Relaxed structures from a DFT study of a single Ag adatom on Ag(111) under 3% of biaxial tension

They can include metastable forms and reference structures, such as a clean host or a free molecule. Learned potentials proposed many of the starting structures, and made any amorphous part.

A clean slab (Ag64), relaxed in r2SCAN+rVV10 with the first 32 atoms held:
64
Lattice="11.8774 0 0 5.9387 10.2862 0 0 0 22.6" pbc="T T F"
Ag 1.485 0.857 2
Ag 4.454 0.857 2
Ag 7.423 0.857 2
Ag 10.393 0.857 2
Ag 2.969 3.429 2
Ag 5.939 3.429 2
Ag 8.908 3.429 2
Ag 11.877 3.429 2
Ag 4.454 6 2
Ag 7.423 6 2
Ag 10.393 6 2
Ag 13.362 6 2
Ag 5.939 8.572 2
Ag 8.908 8.572 2
Ag 11.877 8.572 2
Ag 14.847 8.572 2
Ag 2.969 1.714 4.354
Ag 5.939 1.714 4.354
Ag 8.908 1.714 4.354
Ag 11.877 1.714 4.354
Ag 4.454 4.286 4.354
Ag 7.423 4.286 4.354
Ag 10.393 4.286 4.354
Ag 13.362 4.286 4.354
Ag 5.939 6.857 4.354
Ag 8.908 6.857 4.354
Ag 11.877 6.857 4.354
Ag 14.847 6.857 4.354
Ag 7.423 9.429 4.354
Ag 10.393 9.429 4.354
Ag 13.362 9.429 4.354
Ag 16.331 9.429 4.354
Ag 0 0 6.618
Ag 2.969 0 6.618
Ag 5.939 0 6.618
Ag 8.908 0 6.618
Ag 1.485 2.571 6.618
Ag 4.454 2.571 6.618
Ag 7.423 2.571 6.618
Ag 10.393 2.571 6.618
Ag 2.969 5.143 6.618
Ag 5.939 5.143 6.618
Ag 8.908 5.143 6.618
Ag 11.877 5.143 6.618
Ag 4.454 7.715 6.618
Ag 7.423 7.715 6.618
Ag 10.393 7.715 6.618
Ag 13.362 7.715 6.618
Ag 1.485 0.857 8.896
Ag 4.454 0.857 8.896
Ag 7.423 0.857 8.896
Ag 10.393 0.857 8.896
Ag 2.969 3.429 8.896
Ag 5.939 3.429 8.896
Ag 8.908 3.429 8.896
Ag 11.877 3.429 8.896
Ag 4.454 6 8.896
Ag 7.423 6 8.896
Ag 10.393 6 8.896
Ag 13.362 6 8.896
Ag 5.939 8.572 8.896
Ag 8.908 8.572 8.896
Ag 11.877 8.572 8.896
Ag 14.847 8.572 8.896

A clean slab (Ag64), relaxed in PBEsol with the first 32 atoms held:
64
Lattice="11.811 0 0 5.9055 10.2287 0 0 0 22.4737" pbc="T T F"
Ag 1.476 0.852 1.989
Ag 4.429 0.852 1.989
Ag 7.382 0.852 1.989
Ag 10.335 0.852 1.989
Ag 2.953 3.41 1.989
Ag 5.905 3.41 1.989
Ag 8.858 3.41 1.989
Ag 11.811 3.41 1.989
Ag 4.429 5.967 1.989
Ag 7.382 5.967 1.989
Ag 10.335 5.967 1.989
Ag 13.287 5.967 1.989
Ag 5.905 8.524 1.989
Ag 8.858 8.524 1.989
Ag 11.811 8.524 1.989
Ag 14.764 8.524 1.989
Ag 2.953 1.705 4.33
Ag 5.905 1.705 4.33
Ag 8.858 1.705 4.33
Ag 11.811 1.705 4.33
Ag 4.429 4.262 4.33
Ag 7.382 4.262 4.33
Ag 10.335 4.262 4.33
Ag 13.287 4.262 4.33
Ag 5.905 6.819 4.33
Ag 8.858 6.819 4.33
Ag 11.811 6.819 4.33
Ag 14.764 6.819 4.33
Ag 7.382 9.376 4.33
Ag 10.335 9.376 4.33
Ag 13.287 9.376 4.33
Ag 16.24 9.376 4.33
Ag 0 0 6.578
Ag 2.953 0 6.578
Ag 5.906 0 6.578
Ag 8.858 0 6.578
Ag 1.476 2.557 6.578
Ag 4.429 2.557 6.578
Ag 7.382 2.557 6.578
Ag 10.335 2.557 6.578
Ag 2.953 5.114 6.578
Ag 5.905 5.114 6.578
Ag 8.858 5.114 6.578
Ag 11.811 5.114 6.578
Ag 4.429 7.671 6.578
Ag 7.382 7.671 6.578
Ag 10.335 7.671 6.578
Ag 13.287 7.671 6.578
Ag 1.476 0.852 8.835
Ag 4.429 0.852 8.835
Ag 7.382 0.852 8.835
Ag 10.335 0.852 8.835
Ag 2.953 3.41 8.835
Ag 5.905 3.41 8.835
Ag 8.858 3.41 8.835
Ag 11.811 3.41 8.835
Ag 4.429 5.967 8.835
Ag 7.382 5.967 8.835
Ag 10.335 5.967 8.835
Ag 13.287 5.967 8.835
Ag 5.905 8.524 8.835
Ag 8.858 8.524 8.835
Ag 11.811 8.524 8.835
Ag 14.764 8.524 8.835

A clean slab (Ag64), relaxed in RPBE with the first 32 atoms held:
64
Lattice="12.2675 0 0 6.1338 10.624 0 0 0 23.3422" pbc="T T F"
Ag 1.533 0.885 2.066
Ag 4.6 0.885 2.066
Ag 7.667 0.885 2.066
Ag 10.734 0.885 2.066
Ag 3.067 3.541 2.066
Ag 6.134 3.541 2.066
Ag 9.201 3.541 2.066
Ag 12.267 3.541 2.066
Ag 4.6 6.197 2.066
Ag 7.667 6.197 2.066
Ag 10.734 6.197 2.066
Ag 13.801 6.197 2.066
Ag 6.134 8.853 2.066
Ag 9.201 8.853 2.066
Ag 12.267 8.853 2.066
Ag 15.334 8.853 2.066
Ag 3.067 1.771 4.497
Ag 6.134 1.771 4.497
Ag 9.201 1.771 4.497
Ag 12.267 1.771 4.497
Ag 4.6 4.427 4.497
Ag 7.667 4.427 4.497
Ag 10.734 4.427 4.497
Ag 13.801 4.427 4.497
Ag 6.134 7.083 4.497
Ag 9.201 7.083 4.497
Ag 12.268 7.083 4.497
Ag 15.334 7.083 4.497
Ag 7.667 9.739 4.497
Ag 10.734 9.739 4.497
Ag 13.801 9.739 4.497
Ag 16.868 9.739 4.497
Ag 0 0 6.834
Ag 3.067 0 6.834
Ag 6.134 0 6.834
Ag 9.201 0 6.834
Ag 1.533 2.656 6.834
Ag 4.6 2.656 6.834
Ag 7.667 2.656 6.834
Ag 10.734 2.656 6.834
Ag 3.067 5.312 6.834
Ag 6.134 5.312 6.834
Ag 9.201 5.312 6.834
Ag 12.267 5.312 6.834
Ag 4.6 7.968 6.834
Ag 7.667 7.968 6.834
Ag 10.734 7.968 6.834
Ag 13.801 7.968 6.834
Ag 1.533 0.885 9.187
Ag 4.6 0.885 9.187
Ag 7.667 0.885 9.187
Ag 10.734 0.885 9.187
Ag 3.067 3.541 9.187
Ag 6.134 3.541 9.187
Ag 9.201 3.541 9.187
Ag 12.267 3.541 9.187
Ag 4.6 6.197 9.187
Ag 7.667 6.197 9.187
Ag 10.734 6.197 9.187
Ag 13.801 6.197 9.187
Ag 6.134 8.853 9.187
Ag 9.201 8.853 9.187
Ag 12.267 8.853 9.187
Ag 15.334 8.853 9.187
